Relaxed structures from a DFT study of an adlayer of atomic O on Si-terminated IrSi(011) (axes b < a < c)

They can include metastable forms and reference structures, such as a clean host or a free molecule. Learned potentials proposed many of the starting structures, and made any amorphous part.

A slab (Ir48OSi48), relaxed in rev-vdW-DF2 with the first 48 atoms held:
97
Lattice="13.176 0 0 -5.5698 11.9409 0 0 0 22.5" pbc="T T F"
Si 6.923 2.416 6
Si -0.296 2.818 6
Si 2.237 5.401 6
Si 8.194 5.803 6
Si -2.449 8.386 6
Si 3.507 8.788 6
Si 6.04 11.371 6
Si -1.179 11.774 6
Ir 0.398 0.6 6.788
Ir 4.62 2.107 6.788
Ir 8.888 3.585 6.788
Ir -0.066 5.092 6.788
Ir 4.201 6.571 6.788
Ir 8.423 8.078 6.788
Ir -0.485 9.556 6.788
Ir 3.737 11.063 6.788
Ir 6.696 0.194 7.05
Ir 10.963 1.672 7.05
Ir 2.009 3.179 7.05
Ir 6.277 4.657 7.05
Ir -2.677 6.164 7.05
Ir 1.59 7.643 7.05
Ir 5.812 9.15 7.05
Ir -3.096 10.628 7.05
Si 2.703 0.961 7.837
Si 8.66 1.364 7.837
Si 11.193 3.947 7.837
Si 3.973 4.349 7.837
Si 6.506 6.932 7.837
Si -0.713 7.334 7.837
Si 1.82 9.917 7.837
Si 7.777 10.319 7.837
Si 12.434 0.724 8.916
Si 5.215 1.126 8.916
Si 7.747 3.709 8.916
Si 0.528 4.111 8.916
Si 3.061 6.694 8.916
Si 9.018 7.096 8.916
Si -1.625 9.68 8.916
Si 4.331 10.082 8.916
Ir 10.131 0.415 9.704
Ir 1.222 1.894 9.704
Ir 5.444 3.401 9.704
Ir 9.712 4.879 9.704
Ir 0.758 6.386 9.704
Ir 5.025 7.864 9.704
Ir -3.929 9.371 9.704
Ir 0.339 10.849 9.704
Ir 7.527 1.504 9.91
Ir -1.377 2.969 9.917
Ir 2.838 4.489 9.91
Ir 7.115 5.957 9.905
Ir 2.429 8.946 9.913
Ir 6.642 10.463 9.914
Ir -2.258 11.931 9.91
Ir -1.843 7.484 9.96
Si 3.519 2.267 10.744
Si -1.189 5.27 10.722
Si 4.819 5.64 10.738
Si 7.318 8.243 10.742
Si -4.55 11.605 10.745
Si 9.518 2.64 10.764
Si 0.155 8.623 10.752
Si 2.634 11.23 10.752
Si 0.11 2.132 11.883
Si 6.156 2.501 11.88
Si 8.629 5.112 11.874
Si 1.462 5.494 11.875
Si 3.923 8.126 11.885
Si -3.214 8.473 11.869
Si -0.757 11.105 11.883
Si 5.267 11.479 11.895
Ir 6.864 0.295 12.603
Ir 10.987 1.861 12.643
Ir 2.175 3.275 12.567
Ir 6.306 4.849 12.569
Ir -2.539 6.271 12.595
Ir 1.623 7.821 12.606
Ir 5.977 9.251 12.595
Ir -3.062 10.809 12.587
Ir -0.498 4.33 12.723
Ir 4.216 1.354 12.812
Ir 8.388 2.899 12.796
Ir 3.701 5.875 12.803
Ir 8.018 7.324 12.788
Ir -0.972 8.858 12.804
Ir 3.328 10.312 12.813
Ir 7.511 11.839 12.815
Si 9.11 0.656 13.435
Si 1.882 1.065 13.411
Si 4.428 3.64 13.409
Si -0.255 6.589 13.424
Si 5.676 7.036 13.413
Si 8.233 9.6 13.413
Si 0.994 10.02 13.424
Si 10.379 4.008 13.623
O 10.221 5.284 14.601

A slab (Ir48OSi48), relaxed in rev-vdW-DF2 with the first 48 atoms held:
97
Lattice="13.176 0 0 -5.5698 11.9409 0 0 0 22.5" pbc="T T F"
Si 6.923 2.416 6
Si -0.296 2.818 6
Si 2.237 5.401 6
Si 8.194 5.803 6
Si -2.449 8.386 6
Si 3.507 8.788 6
Si 6.04 11.371 6
Si -1.179 11.774 6
Ir 0.398 0.6 6.788
Ir 4.62 2.107 6.788
Ir 8.888 3.585 6.788
Ir -0.066 5.092 6.788
Ir 4.201 6.571 6.788
Ir 8.423 8.078 6.788
Ir -0.485 9.556 6.788
Ir 3.737 11.063 6.788
Ir 6.696 0.194 7.05
Ir 10.963 1.672 7.05
Ir 2.009 3.179 7.05
Ir 6.277 4.657 7.05
Ir -2.677 6.164 7.05
Ir 1.59 7.643 7.05
Ir 5.812 9.15 7.05
Ir -3.096 10.628 7.05
Si 2.703 0.961 7.837
Si 8.66 1.364 7.837
Si 11.193 3.947 7.837
Si 3.973 4.349 7.837
Si 6.506 6.932 7.837
Si -0.713 7.334 7.837
Si 1.82 9.917 7.837
Si 7.777 10.319 7.837
Si 12.434 0.724 8.916
Si 5.215 1.126 8.916
Si 7.747 3.709 8.916
Si 0.528 4.111 8.916
Si 3.061 6.694 8.916
Si 9.018 7.096 8.916
Si -1.625 9.68 8.916
Si 4.331 10.082 8.916
Ir 10.131 0.415 9.704
Ir 1.222 1.894 9.704
Ir 5.444 3.401 9.704
Ir 9.712 4.879 9.704
Ir 0.758 6.386 9.704
Ir 5.025 7.864 9.704
Ir -3.929 9.371 9.704
Ir 0.339 10.849 9.704
Ir 7.512 1.503 9.909
Ir -1.384 2.97 9.927
Ir 2.836 4.488 9.908
Ir 7.109 5.954 9.917
Ir -1.851 7.47 9.909
Ir 2.427 8.943 9.922
Ir 6.639 10.454 9.905
Ir -2.265 11.925 9.912
Si 3.51 2.269 10.732
Si -1.176 5.253 10.726
Si 7.323 8.235 10.723
Si 0.129 8.615 10.749
Si 2.644 11.233 10.722
Si -4.56 11.603 10.74
Si 9.496 2.652 10.761
Si 4.814 5.631 10.751
Si 5.246 11.428 11.844
Si 0.072 2.111 11.874
Si 6.121 2.498 11.856
Si 8.573 5.059 11.874
Si 1.435 5.472 11.877
Si 3.895 8.076 11.878
Si -3.241 8.45 11.876
Si -0.802 11.087 11.881
Ir 6.79 0.213 12.534
Ir 5.955 9.213 12.549
Ir 10.93 1.791 12.626
Ir 2.134 3.253 12.56
Ir 6.256 4.83 12.607
Ir -2.549 6.22 12.553
Ir 1.586 7.797 12.609
Ir -3.097 10.79 12.59
Ir 4.178 1.35 12.795
Ir 8.38 2.901 12.801
Ir -0.514 4.304 12.782
Ir 3.661 5.855 12.811
Ir 7.992 7.287 12.774
Ir -1.008 8.847 12.807
Ir 3.305 10.295 12.769
Ir 7.477 11.814 12.8
Si 1.842 1.045 13.41
Si 4.388 3.615 13.416
Si -0.304 6.586 13.403
Si 5.652 7.017 13.423
Si 8.203 9.565 13.406
Si 0.992 9.972 13.444
Si 10.355 4.008 13.457
Si 9.255 0.498 13.686
O 7.852 1.201 14.243

A slab (Ir48O4Si48), relaxed in rev-vdW-DF2 with the first 48 atoms held:
100
Lattice="13.176 0 0 -5.5698 11.9409 0 0 0 22.5" pbc="T T F"
Si 6.923 2.416 6
Si -0.296 2.818 6
Si 2.237 5.401 6
Si 8.194 5.803 6
Si -2.449 8.386 6
Si 3.507 8.788 6
Si 6.04 11.371 6
Si -1.179 11.774 6
Ir 0.398 0.6 6.788
Ir 4.62 2.107 6.788
Ir 8.888 3.585 6.788
Ir -0.066 5.092 6.788
Ir 4.201 6.571 6.788
Ir 8.423 8.078 6.788
Ir -0.485 9.556 6.788
Ir 3.737 11.063 6.788
Ir 6.696 0.194 7.05
Ir 10.963 1.672 7.05
Ir 2.009 3.179 7.05
Ir 6.277 4.657 7.05
Ir -2.677 6.164 7.05
Ir 1.59 7.643 7.05
Ir 5.812 9.15 7.05
Ir -3.096 10.628 7.05
Si 2.703 0.961 7.837
Si 8.66 1.364 7.837
Si 11.193 3.947 7.837
Si 3.973 4.349 7.837
Si 6.506 6.932 7.837
Si -0.713 7.334 7.837
Si 1.82 9.917 7.837
Si 7.777 10.319 7.837
Si 12.434 0.724 8.916
Si 5.215 1.126 8.916
Si 7.747 3.709 8.916
Si 0.528 4.111 8.916
Si 3.061 6.694 8.916
Si 9.018 7.096 8.916
Si -1.625 9.68 8.916
Si 4.331 10.082 8.916
Ir 10.131 0.415 9.704
Ir 1.222 1.894 9.704
Ir 5.444 3.401 9.704
Ir 9.712 4.879 9.704
Ir 0.758 6.386 9.704
Ir 5.025 7.864 9.704
Ir -3.929 9.371 9.704
Ir 0.339 10.849 9.704
Ir 7.509 1.482 9.897
Ir -1.867 7.468 9.884
Ir 2.415 8.929 9.895
Ir 6.629 10.451 9.884
Ir 3.324 0.014 9.968
Ir -1.363 2.997 9.977
Ir 2.851 4.521 9.954
Ir 7.134 5.995 9.955
Si 3.525 2.284 10.701
Si 9.482 2.636 10.701
Si -1.175 5.276 10.691
Si 4.822 5.654 10.71
Si 7.318 8.26 10.72
Si 0.11 8.604 10.719
Si 2.625 11.202 10.711
Si -4.578 11.588 10.721
Si 8.506 4.97 11.847
Si 1.318 5.356 11.839
Si 0.032 1.981 11.861
Si 6.054 2.372 11.857
Si 3.829 7.99 11.857
Si -3.323 8.347 11.862
Si -0.846 10.946 11.864
Si 5.19 11.316 11.875
Ir 2.1 3.108 12.438
Ir -2.588 6.114 12.441
Ir 6.788 0.152 12.513
Ir 10.869 1.717 12.505
Ir 6.152 4.713 12.456
Ir 1.499 7.703 12.508
Ir 5.908 9.086 12.466
Ir -3.196 10.672 12.505
Ir 4.117 1.147 12.716
Ir 8.286 2.766 12.736
Ir -0.589 4.127 12.703
Ir 3.508 5.707 12.72
Ir 7.911 7.101 12.735
Ir 3.241 10.173 12.744
Ir -1.096 8.728 12.764
Ir 7.405 11.72 12.773
Si 9.031 0.515 13.402
Si 1.784 0.95 13.434
Si 10.252 3.943 13.427
Si 0.905 9.882 13.408
Si 4.32 3.576 13.548
Si -0.407 6.551 13.535
Si 8.093 9.532 13.544
Si 5.633 6.906 13.555
O 4.557 2.278 14.489
O -0.139 5.261 14.48
O 4.34 6.616 14.493
O 8.377 8.248 14.498

A slab (Ir48O4Si48), relaxed in rev-vdW-DF2 with the first 48 atoms held:
100
Lattice="13.176 0 0 -5.5698 11.9409 0 0 0 22.5" pbc="T T F"
Si 6.923 2.416 6
Si -0.296 2.818 6
Si 2.237 5.401 6
Si 8.194 5.803 6
Si -2.449 8.386 6
Si 3.507 8.788 6
Si 6.04 11.371 6
Si -1.179 11.774 6
Ir 0.398 0.6 6.788
Ir 4.62 2.107 6.788
Ir 8.888 3.585 6.788
Ir -0.066 5.092 6.788
Ir 4.201 6.571 6.788
Ir 8.423 8.078 6.788
Ir -0.485 9.556 6.788
Ir 3.737 11.063 6.788
Ir 6.696 0.194 7.05
Ir 10.963 1.672 7.05
Ir 2.009 3.179 7.05
Ir 6.277 4.657 7.05
Ir -2.677 6.164 7.05
Ir 1.59 7.643 7.05
Ir 5.812 9.15 7.05
Ir -3.096 10.628 7.05
Si 2.703 0.961 7.837
Si 8.66 1.364 7.837
Si 11.193 3.947 7.837
Si 3.973 4.349 7.837
Si 6.506 6.932 7.837
Si -0.713 7.334 7.837
Si 1.82 9.917 7.837
Si 7.777 10.319 7.837
Si 12.434 0.724 8.916
Si 5.215 1.126 8.916
Si 7.747 3.709 8.916
Si 0.528 4.111 8.916
Si 3.061 6.694 8.916
Si 9.018 7.096 8.916
Si -1.625 9.68 8.916
Si 4.331 10.082 8.916
Ir 10.131 0.415 9.704
Ir 1.222 1.894 9.704
Ir 5.444 3.401 9.704
Ir 9.712 4.879 9.704
Ir 0.758 6.386 9.704
Ir 5.025 7.864 9.704
Ir -3.929 9.371 9.704
Ir 0.339 10.849 9.704
Ir 7.506 1.493 9.882
Ir 2.819 4.478 9.882
Ir -1.867 7.463 9.882
Ir 6.623 10.449 9.882
Ir 3.322 0.013 9.968
Ir -1.364 2.998 9.968
Ir 7.126 5.983 9.968
Ir 2.439 8.969 9.969
Si 3.517 2.288 10.699
Si 9.476 2.635 10.713
Si -1.169 5.273 10.699
Si 4.79 5.62 10.713
Si 7.32 8.258 10.698
Si 0.104 8.606 10.713
Si 2.634 11.243 10.699
Si -4.583 11.591 10.713
Si 0.021 1.982 11.859
Si 6.046 2.369 11.857
Si 8.51 4.967 11.859
Si 1.359 5.355 11.857
Si 3.824 7.953 11.858
Si -3.327 8.34 11.857
Si -0.863 10.938 11.859
Si 5.163 11.325 11.857
Ir 6.786 0.138 12.443
Ir 2.1 3.123 12.443
Ir -2.587 6.108 12.443
Ir 5.903 9.094 12.443
Ir 10.85 1.715 12.5
Ir 6.163 4.699 12.5
Ir 1.477 7.685 12.5
Ir -3.209 10.67 12.5
Ir 4.101 1.14 12.705
Ir -0.585 4.126 12.705
Ir 7.904 7.111 12.705
Ir 3.218 10.097 12.705
Ir 8.266 2.759 12.755
Ir 3.58 5.745 12.756
Ir -1.107 8.729 12.755
Ir 7.383 11.714 12.755
Si 1.767 0.941 13.427
Si 10.256 3.926 13.427
Si 5.57 6.912 13.428
Si 0.883 9.896 13.427
Si 8.975 0.578 13.535
Si 4.288 3.564 13.535
Si -0.399 6.549 13.535
Si 8.091 9.533 13.535
O 4.544 2.27 14.48
O -0.139 5.255 14.479
O 8.351 8.24 14.48
O 3.663 11.226 14.48

A slab (Ir48O4Si48), relaxed in rev-vdW-DF2 with the first 48 atoms held:
100
Lattice="13.176 0 0 -5.5698 11.9409 0 0 0 22.5" pbc="T T F"
Si 6.923 2.416 6
Si -0.296 2.818 6
Si 2.237 5.401 6
Si 8.194 5.803 6
Si -2.449 8.386 6
Si 3.507 8.788 6
Si 6.04 11.371 6
Si -1.179 11.774 6
Ir 0.398 0.6 6.788
Ir 4.62 2.107 6.788
Ir 8.888 3.585 6.788
Ir -0.066 5.092 6.788
Ir 4.201 6.571 6.788
Ir 8.423 8.078 6.788
Ir -0.485 9.556 6.788
Ir 3.737 11.063 6.788
Ir 6.696 0.194 7.05
Ir 10.963 1.672 7.05
Ir 2.009 3.179 7.05
Ir 6.277 4.657 7.05
Ir -2.677 6.164 7.05
Ir 1.59 7.643 7.05
Ir 5.812 9.15 7.05
Ir -3.096 10.628 7.05
Si 2.703 0.961 7.837
Si 8.66 1.364 7.837
Si 11.193 3.947 7.837
Si 3.973 4.349 7.837
Si 6.506 6.932 7.837
Si -0.713 7.334 7.837
Si 1.82 9.917 7.837
Si 7.777 10.319 7.837
Si 12.434 0.724 8.916
Si 5.215 1.126 8.916
Si 7.747 3.709 8.916
Si 0.528 4.111 8.916
Si 3.061 6.694 8.916
Si 9.018 7.096 8.916
Si -1.625 9.68 8.916
Si 4.331 10.082 8.916
Ir 10.131 0.415 9.704
Ir 1.222 1.894 9.704
Ir 5.444 3.401 9.704
Ir 9.712 4.879 9.704
Ir 0.758 6.386 9.704
Ir 5.025 7.864 9.704
Ir -3.929 9.371 9.704
Ir 0.339 10.849 9.704
Ir 7.513 1.484 9.894
Ir 11.788 2.956 9.905
Ir 2.427 8.931 9.886
Ir 6.629 10.454 9.884
Ir 3.322 0.011 9.962
Ir 2.855 4.52 9.961
Ir 7.135 5.991 9.953
Ir -1.841 7.494 9.967
Si 3.521 2.284 10.7
Si 9.494 2.623 10.715
Si -1.174 5.23 10.698
Si 4.827 5.653 10.706
Si 7.309 8.26 10.715
Si 0.144 8.629 10.693
Si 2.633 11.201 10.714
Si -4.589 11.6 10.726
Si 1.34 5.343 11.848
Si -3.368 8.33 11.849
Si -0.848 10.926 11.841
Si 0.026 2.03 11.886
Si 6.065 2.359 11.852
Si 8.505 4.961 11.855
Si 3.836 7.979 11.852
Si 5.19 11.336 11.88
Ir 1.5 7.712 12.442
Ir 6.786 0.128 12.495
Ir 10.894 1.739 12.546
Ir 2.111 3.109 12.457
Ir 6.155 4.697 12.451
Ir -2.608 6.094 12.483
Ir 5.906 9.095 12.463
Ir -3.208 10.664 12.487
Ir 4.121 1.128 12.696
Ir 8.29 2.75 12.745
Ir -0.563 4.219 12.746
Ir 3.529 5.704 12.724
Ir 7.903 7.095 12.734
Ir -1.159 8.672 12.696
Ir 3.244 10.156 12.754
Ir 7.404 11.731 12.784
Si 9.018 0.503 13.399
Si 1.787 0.946 13.422
Si 10.265 3.925 13.417
Si -0.327 6.497 13.426
Si 4.33 3.552 13.549
Si 8.074 9.539 13.544
Si 0.975 9.86 13.531
Si 5.637 6.914 13.556
O 4.585 2.245 14.475
O 4.357 6.599 14.501
O 8.373 8.26 14.495
O -0.318 9.579 14.468

A slab (Ir48O4Si48), relaxed in rev-vdW-DF2 with the first 48 atoms held:
100
Lattice="13.176 0 0 -5.5698 11.9409 0 0 0 22.5" pbc="T T F"
Si 6.923 2.416 6
Si -0.296 2.818 6
Si 2.237 5.401 6
Si 8.194 5.803 6
Si -2.449 8.386 6
Si 3.507 8.788 6
Si 6.04 11.371 6
Si -1.179 11.774 6
Ir 0.398 0.6 6.788
Ir 4.62 2.107 6.788
Ir 8.888 3.585 6.788
Ir -0.066 5.092 6.788
Ir 4.201 6.571 6.788
Ir 8.423 8.078 6.788
Ir -0.485 9.556 6.788
Ir 3.737 11.063 6.788
Ir 6.696 0.194 7.05
Ir 10.963 1.672 7.05
Ir 2.009 3.179 7.05
Ir 6.277 4.657 7.05
Ir -2.677 6.164 7.05
Ir 1.59 7.643 7.05
Ir 5.812 9.15 7.05
Ir -3.096 10.628 7.05
Si 2.703 0.961 7.837
Si 8.66 1.364 7.837
Si 11.193 3.947 7.837
Si 3.973 4.349 7.837
Si 6.506 6.932 7.837
Si -0.713 7.334 7.837
Si 1.82 9.917 7.837
Si 7.777 10.319 7.837
Si 12.434 0.724 8.916
Si 5.215 1.126 8.916
Si 7.747 3.709 8.916
Si 0.528 4.111 8.916
Si 3.061 6.694 8.916
Si 9.018 7.096 8.916
Si -1.625 9.68 8.916
Si 4.331 10.082 8.916
Ir 10.131 0.415 9.704
Ir 1.222 1.894 9.704
Ir 5.444 3.401 9.704
Ir 9.712 4.879 9.704
Ir 0.758 6.386 9.704
Ir 5.025 7.864 9.704
Ir -3.929 9.371 9.704
Ir 0.339 10.849 9.704
Ir 7.509 1.484 9.895
Ir 2.826 4.484 9.931
Ir -1.863 7.472 9.887
Ir 2.419 8.933 9.899
Ir 6.633 10.459 9.89
Ir 3.325 0.009 9.971
Ir -1.359 2.998 9.974
Ir 7.129 5.989 9.974
Si 3.505 2.298 10.709
Si 9.484 2.638 10.703
Si -1.165 5.279 10.696
Si 4.805 5.634 10.722
Si 7.318 8.268 10.708
Si 0.122 8.6 10.721
Si 2.631 11.202 10.713
Si -4.559 11.581 10.733
Si 0.067 1.982 11.845
Si 1.384 5.385 11.846
Si 6.059 2.386 11.855
Si 8.525 4.981 11.851
Si 3.843 8.019 11.88
Si -3.31 8.365 11.865
Si -0.845 10.946 11.863
Si 5.195 11.34 11.869
Ir 6.795 0.166 12.494
Ir 10.889 1.74 12.5
Ir 2.1 3.176 12.486
Ir 6.184 4.71 12.509
Ir -2.574 6.126 12.45
Ir 1.527 7.717 12.527
Ir 5.923 9.123 12.476
Ir -3.186 10.672 12.555
Ir 4.093 1.146 12.664
Ir 8.297 2.776 12.744
Ir -0.573 4.136 12.69
Ir 7.916 7.121 12.71
Ir 3.615 5.777 12.762
Ir -1.075 8.729 12.767
Ir 3.253 10.2 12.764
Ir 7.421 11.734 12.756
Si 9.044 0.542 13.399
Si 10.268 3.951 13.428
Si 5.582 6.94 13.431
Si 0.916 9.897 13.405
Si 4.319 3.572 13.536
Si -0.378 6.552 13.529
Si 1.805 0.884 13.603
Si 8.113 9.538 13.557
O 1.632 2.25 14.449
O 4.579 2.254 14.442
O -0.11 5.25 14.457
O 8.364 8.231 14.489

A slab (Ir48O8Si48), relaxed in rev-vdW-DF2 with the first 48 atoms held:
104
Lattice="13.176 0 0 -5.5698 11.9409 0 0 0 22.5" pbc="T T F"
Si 6.923 2.416 6
Si -0.296 2.818 6
Si 2.237 5.401 6
Si 8.194 5.803 6
Si -2.449 8.386 6
Si 3.507 8.788 6
Si 6.04 11.371 6
Si -1.179 11.774 6
Ir 0.398 0.6 6.788
Ir 4.62 2.107 6.788
Ir 8.888 3.585 6.788
Ir -0.066 5.092 6.788
Ir 4.201 6.571 6.788
Ir 8.423 8.078 6.788
Ir -0.485 9.556 6.788
Ir 3.737 11.063 6.788
Ir 6.696 0.194 7.05
Ir 10.963 1.672 7.05
Ir 2.009 3.179 7.05
Ir 6.277 4.657 7.05
Ir -2.677 6.164 7.05
Ir 1.59 7.643 7.05
Ir 5.812 9.15 7.05
Ir -3.096 10.628 7.05
Si 2.703 0.961 7.837
Si 8.66 1.364 7.837
Si 11.193 3.947 7.837
Si 3.973 4.349 7.837
Si 6.506 6.932 7.837
Si -0.713 7.334 7.837
Si 1.82 9.917 7.837
Si 7.777 10.319 7.837
Si 12.434 0.724 8.916
Si 5.215 1.126 8.916
Si 7.747 3.709 8.916
Si 0.528 4.111 8.916
Si 3.061 6.694 8.916
Si 9.018 7.096 8.916
Si -1.625 9.68 8.916
Si 4.331 10.082 8.916
Ir 10.131 0.415 9.704
Ir 1.222 1.894 9.704
Ir 5.444 3.401 9.704
Ir 9.712 4.879 9.704
Ir 0.758 6.386 9.704
Ir 5.025 7.864 9.704
Ir -3.929 9.371 9.704
Ir 0.339 10.849 9.704
Ir 7.548 1.546 9.946
Ir 7.106 5.924 9.896
Ir 2.409 8.901 9.93
Ir 6.619 10.457 9.864
Ir -2.284 11.897 9.937
Ir -1.373 2.962 9.959
Ir 2.851 4.515 9.966
Ir -1.84 7.51 9.976
Si 7.318 8.244 10.631
Si 2.628 11.235 10.631
Si 3.508 2.252 10.695
Si 9.552 2.629 10.721
Si -1.194 5.265 10.719
Si 4.824 5.645 10.734
Si 0.145 8.636 10.747
Si -4.603 11.594 10.742
Si 6.05 2.399 11.845
Si 8.513 4.931 11.833
Si 1.341 5.385 11.83
Si 3.815 7.912 11.837
Si -0.005 1.987 11.875
Si -3.366 8.377 11.902
Si -0.868 10.962 11.868
Si 5.171 11.361 11.902
Ir 5.838 9.103 12.319
Ir 6.758 0.15 12.367
Ir 2.077 3.148 12.473
Ir 6.158 4.692 12.466
Ir -2.621 6.11 12.513
Ir 1.498 7.649 12.485
Ir -3.153 10.715 12.516
Ir 10.874 1.716 12.56
Ir 7.879 7.128 12.587
Ir 3.189 10.113 12.562
Ir 4.122 1.25 12.741
Ir 8.281 2.733 12.668
Ir -0.568 4.213 12.731
Ir -1.121 8.689 12.71
Ir 3.561 5.702 12.753
Ir 7.498 11.758 12.831
Si 1.803 1.039 13.483
Si 4.373 3.494 13.454
Si 10.334 3.954 13.569
Si -0.406 6.452 13.587
Si 5.785 7.323 13.971
Si 7.562 8.981 14.002
Si 1.12 10.43 14.026
Si 3.065 11.937 14.043
O -4.588 10.219 14.232
O 9.911 0.915 14.364
O 9.01 3.616 14.445
O 4.424 6.586 14.422
O 0.906 6.905 14.434
O -0.197 9.581 14.385
O 6.671 8.154 15.174
O 2.096 11.157 15.207

A slab (Ir48O8Si48), relaxed in rev-vdW-DF2 with the first 48 atoms held:
104
Lattice="13.176 0 0 -5.5698 11.9409 0 0 0 22.5" pbc="T T F"
Si 6.923 2.416 6
Si -0.296 2.818 6
Si 2.237 5.401 6
Si 8.194 5.803 6
Si -2.449 8.386 6
Si 3.507 8.788 6
Si 6.04 11.371 6
Si -1.179 11.774 6
Ir 0.398 0.6 6.788
Ir 4.62 2.107 6.788
Ir 8.888 3.585 6.788
Ir -0.066 5.092 6.788
Ir 4.201 6.571 6.788
Ir 8.423 8.078 6.788
Ir -0.485 9.556 6.788
Ir 3.737 11.063 6.788
Ir 6.696 0.194 7.05
Ir 10.963 1.672 7.05
Ir 2.009 3.179 7.05
Ir 6.277 4.657 7.05
Ir -2.677 6.164 7.05
Ir 1.59 7.643 7.05
Ir 5.812 9.15 7.05
Ir -3.096 10.628 7.05
Si 2.703 0.961 7.837
Si 8.66 1.364 7.837
Si 11.193 3.947 7.837
Si 3.973 4.349 7.837
Si 6.506 6.932 7.837
Si -0.713 7.334 7.837
Si 1.82 9.917 7.837
Si 7.777 10.319 7.837
Si 12.434 0.724 8.916
Si 5.215 1.126 8.916
Si 7.747 3.709 8.916
Si 0.528 4.111 8.916
Si 3.061 6.694 8.916
Si 9.018 7.096 8.916
Si -1.625 9.68 8.916
Si 4.331 10.082 8.916
Ir 10.131 0.415 9.704
Ir 1.222 1.894 9.704
Ir 5.444 3.401 9.704
Ir 9.712 4.879 9.704
Ir 0.758 6.386 9.704
Ir 5.025 7.864 9.704
Ir -3.929 9.371 9.704
Ir 0.339 10.849 9.704
Ir 7.547 1.543 9.945
Ir 7.108 5.921 9.889
Ir 2.414 8.902 9.893
Ir 6.624 10.463 9.872
Ir -1.376 2.955 9.953
Ir 2.85 4.519 10.035
Ir -1.837 7.515 9.97
Ir -2.282 11.887 9.956
Si 7.32 8.245 10.64
Si 2.63 11.225 10.629
Si 3.493 2.266 10.674
Si 9.551 2.628 10.724
Si -1.179 5.259 10.708
Si 4.847 5.647 10.726
Si -4.556 11.565 10.75
Si 0.133 8.645 10.754
Si 0.001 1.977 11.844
Si 6.044 2.383 11.838
Si 8.521 4.923 11.823
Si 1.374 5.382 11.857
Si 3.845 7.913 11.857
Si -3.354 8.391 11.904
Si -0.885 10.947 11.882
Si 5.158 11.365 11.901
Ir 5.88 9.116 12.349
Ir 6.755 0.138 12.358
Ir 2.053 3.144 12.489
Ir 6.168 4.667 12.455
Ir -2.609 6.114 12.486
Ir 1.485 7.657 12.453
Ir 10.872 1.747 12.562
Ir 7.897 7.111 12.579
Ir 3.201 10.1 12.561
Ir -3.172 10.701 12.638
Ir 4.087 1.241 12.666
Ir 8.274 2.728 12.672
Ir -0.56 4.217 12.727
Ir 3.606 5.708 12.741
Ir 7.467 11.77 12.727
Ir -1.115 8.709 12.771
Si -0.32 6.473 13.448
Si 4.395 3.449 13.467
Si 1.762 0.953 13.625
Si 10.33 3.966 13.563
Si 8.633 0.012 14.026
Si 5.825 7.36 13.985
Si 7.672 8.967 14.031
Si 1.159 10.396 14.015
O 9.907 0.935 14.347
O 9.001 3.636 14.439
O 4.496 6.553 14.42
O -0.155 9.561 14.431
O -4.326 10.007 14.382
O 1.656 2.301 14.515
O 6.737 8.146 15.185
O 2.119 11.153 15.194

A slab (Ir48O12Si48), relaxed in rev-vdW-DF2 with the first 48 atoms held:
108
Lattice="13.176 0 0 -5.5698 11.9409 0 0 0 22.5" pbc="T T F"
Si 6.923 2.416 6
Si -0.296 2.818 6
Si 2.237 5.401 6
Si 8.194 5.803 6
Si -2.449 8.386 6
Si 3.507 8.788 6
Si 6.04 11.371 6
Si -1.179 11.774 6
Ir 0.398 0.6 6.788
Ir 4.62 2.107 6.788
Ir 8.888 3.585 6.788
Ir -0.066 5.092 6.788
Ir 4.201 6.571 6.788
Ir 8.423 8.078 6.788
Ir -0.485 9.556 6.788
Ir 3.737 11.063 6.788
Ir 6.696 0.194 7.05
Ir 10.963 1.672 7.05
Ir 2.009 3.179 7.05
Ir 6.277 4.657 7.05
Ir -2.677 6.164 7.05
Ir 1.59 7.643 7.05
Ir 5.812 9.15 7.05
Ir -3.096 10.628 7.05
Si 2.703 0.961 7.837
Si 8.66 1.364 7.837
Si 11.193 3.947 7.837
Si 3.973 4.349 7.837
Si 6.506 6.932 7.837
Si -0.713 7.334 7.837
Si 1.82 9.917 7.837
Si 7.777 10.319 7.837
Si 12.434 0.724 8.916
Si 5.215 1.126 8.916
Si 7.747 3.709 8.916
Si 0.528 4.111 8.916
Si 3.061 6.694 8.916
Si 9.018 7.096 8.916
Si -1.625 9.68 8.916
Si 4.331 10.082 8.916
Ir 10.131 0.415 9.704
Ir 1.222 1.894 9.704
Ir 5.444 3.401 9.704
Ir 9.712 4.879 9.704
Ir 0.758 6.386 9.704
Ir 5.025 7.864 9.704
Ir -3.929 9.371 9.704
Ir 0.339 10.849 9.704
Ir 7.549 1.574 9.941
Ir 11.781 2.929 9.95
Ir 2.855 4.526 9.885
Ir 7.091 5.916 9.901
Ir -1.813 7.55 9.943
Ir 2.407 8.893 9.948
Ir 6.647 10.496 9.906
Ir -2.292 11.873 9.976
Si 3.512 2.287 10.614
Si -1.184 5.279 10.639
Si 7.294 8.266 10.572
Si 2.603 11.253 10.641
Si 9.543 2.632 10.769
Si 0.174 8.619 10.799
Si 4.762 5.619 10.86
Si -4.523 11.54 10.883
Si -0.026 1.915 11.865
Si 8.613 4.954 11.859
Si 1.383 5.444 11.89
Si 3.764 7.832 11.899
Si -3.285 8.537 11.871
Si -0.867 10.95 11.871
Si 5.147 11.365 11.864
Si 5.987 2.549 12.01
Ir 1.99 3.177 12.247
Ir 5.779 9.019 12.294
Ir 6.759 0.244 12.377
Ir -2.565 6.22 12.383
Ir 6.317 4.881 12.511
Ir 8.002 7.231 12.473
Ir 4.089 1.248 12.584
Ir 10.816 1.655 12.575
Ir -0.613 4.158 12.573
Ir 1.457 7.659 12.605
Ir 3.179 10.12 12.565
Ir 8.32 2.796 12.734
Ir -1.043 8.786 12.772
Ir -3.108 10.727 12.892
Ir 7.492 11.777 12.87
Ir 3.621 5.658 12.985
Si 1.768 1.064 13.639
O 6.764 9.973 13.877
Si 8.68 0.026 14.022
Si 10.529 4.509 14.017
Si 6.164 6.926 14.016
Si 1.136 10.536 14.04
Si 3.353 2.889 14.139
Si -0.707 5.974 14.052
Si 7.95 8.831 14.238
O 9.947 0.949 14.378
O 9.208 3.67 14.398
O 4.586 6.829 14.381
O 0.515 6.961 14.383
O -0.159 9.669 14.431
O 4.057 4.254 14.587
O -3.863 9.646 14.55
O 2.339 1.861 15.04
O -1.705 5.247 15.217
O 7.077 7.724 15.197
O 2.125 11.251 15.208
